Relaxed surfaces of SnCu2SSe2 (Cc)

Miller indices refer to the conventional cell with roughly a = 6.9 Å, b = 11.9 Å, c = 6.9 Å, beta = 109.5°. A slab's termination, or an adsorbate's site, needn't be the most stable one. Unless it was free, the lattice is the bulk crystal's, which may come from another functional.

A (001) slab (8 Cu, 4 S, 8 Se and 4 Sn atoms), relaxed in r2SCAN with the first 12 atoms held:
24
Lattice="6.8656 0 0 -3.4328 5.955 0 0 0 25.0024" pbc="T T F"
Se 3.486 2.804 10.386
S -0.136 4.981 10.393
Se 0.06 1.107 10.525
Sn 2.183 4.854 11.137
Cu -1.144 3.133 11.221
Cu 2.382 0.864 11.371
S 2.131 0.974 13.639
Se -1.113 3.151 13.632
Se 2.327 4.848 13.771
Sn 4.45 1.101 14.383
Cu 1.122 2.822 14.467
Cu -2.217 5.091 14.616
Se 1.206 3.12 7.167
Se -2.196 4.833 7.17
S 4.479 0.965 7.316
Sn -0.016 0.994 7.838
Cu 3.478 2.89 7.93
Cu 0.028 5.036 8.068
Se 1.131 3.016 16.891
S -2.292 5.013 16.87
Cu 0.07 0.956 17.036
Se 4.574 1.08 16.99
Cu 3.443 3.153 17.071
Sn -0.162 4.919 18.252

A (13-1) slab (16 Cu, 8 S, 16 Se and 8 Sn atoms), relaxed in r2SCAN with the first 24 atoms held:
48
Lattice="7.9178 0 0 2.0221 10.3324 0 0 0 25.0621" pbc="T T F"
Se 2.109 0.506 10.39
S 5.847 0.651 10.449
S 7.841 4.074 10.42
Se 2.019 7.299 10.384
Se 4.103 4.081 10.576
Se 5.978 7.499 10.668
Cu 6.125 2.781 11.196
Cu 7.943 6.203 11.18
Sn 9.807 9.705 11.196
Sn 1.86 2.941 11.373
Cu 3.984 6.382 11.433
Cu 6.153 9.818 11.407
Se 5.95 2.699 13.629
Se 8.061 6.238 13.634
S 3.882 6.383 13.693
S 5.876 9.806 13.664
Se 2.137 9.813 13.821
Se 1.991 2.899 13.912
Cu 3.955 1.602 14.424
Sn 5.819 5.105 14.441
Cu 4.159 8.513 14.441
Sn 7.813 8.673 14.617
Cu 7.914 1.781 14.678
Cu 2.166 5.217 14.651
Se 3.984 1.587 7.178
Se 6.077 5.164 7.173
Se 8.071 8.726 7.192
S 1.895 5.263 7.316
S 3.909 8.664 7.288
Se 7.933 1.779 7.423
Cu 1.932 0.514 7.858
Sn 3.866 4.016 7.913
Cu 2.088 7.447 7.921
Cu 6.011 0.634 8.13
Cu 8.099 4.011 8.126
Sn 5.952 7.631 8.078
Se 3.924 1.739 16.863
S 7.943 1.711 16.946
S 2.052 5.165 16.921
Se 3.987 8.622 16.872
Cu 8.184 3.89 17.044
Se 6.112 5.133 17.029
Cu 6.004 0.701 17.134
Cu 2.053 7.345 17.108
Cu 5.967 7.473 17.14
Se 8.002 8.654 17.201
Sn 1.897 0.569 18.287
Sn 3.876 4.037 18.295

A (110) slab (8 Cu, 4 S, 8 Se and 4 Sn atoms), relaxed in r2SCAN with the first 10 atoms held:
24
Lattice="6.8736 0 0 -1.165 6.7992 0 0 0 25.3341" pbc="T T F"
Se 4.72 4.235 10.532
Sn 0.413 3.641 10.683
Se 0.346 1.164 11.587
Cu 2.703 0.49 11.764
Se 1.538 4.998 12.515
Cu 3.771 4.062 12.819
S 3.8 1.815 13.233
Cu 5.85 0.919 13.643
S 4.906 5.504 14.162
Cu 0.137 4.727 14.455
S -1.008 6.699 7.384
Cu 0.771 1.902 7.766
Cu 0.913 5.992 8.208
S 1.481 3.816 8.389
Cu 3.329 2.909 9.206
Se 3.524 0.608 9.435
Sn 4.826 6.709 9.609
Se 0.148 2.432 15.111
Sn 2.55 1.593 15.351
Se 1.304 5.961 16.206
Sn 3.865 5.388 16.396
Cu 5.736 1.7 16.933
Se 3.735 2.902 17.243
Se 5.016 6.61 18.188

A (010) slab (8 Cu, 4 S, 8 Se and 4 Sn atoms), relaxed in r2SCAN with the first 8 atoms held:
24
Lattice="6.8656 0 0 -2.3327 6.4919 0 0 0 24.4924" pbc="T T F"
Cu 0.115 0.129 11.155
S -0.136 2.398 11.265
Sn 2.183 3.141 11.392
Se 2.327 5.776 11.397
Cu -1.144 3.226 13.113
Se -1.113 5.636 13.095
Se 3.486 2.391 13.442
Cu 1.122 6.472 13.424
Se 2.331 5.628 7.136
Se -0.092 2.366 7.217
Cu 1.835 3.428 7.834
Cu 6.639 0.174 7.963
Se 3.554 2.527 9.217
Cu -0.876 3.262 9.234
Sn 1.04 6.381 9.158
S -1.255 5.569 9.37
Se 0.009 2.548 15.138
S 2.178 5.614 15.228
Sn 4.51 6.431 15.202
Cu 2.354 3.334 15.391
Cu 3.237 0.327 16.594
S 3.37 2.449 17.165
Se -1.131 5.763 17.328
Sn 5.75 3.003 17.646
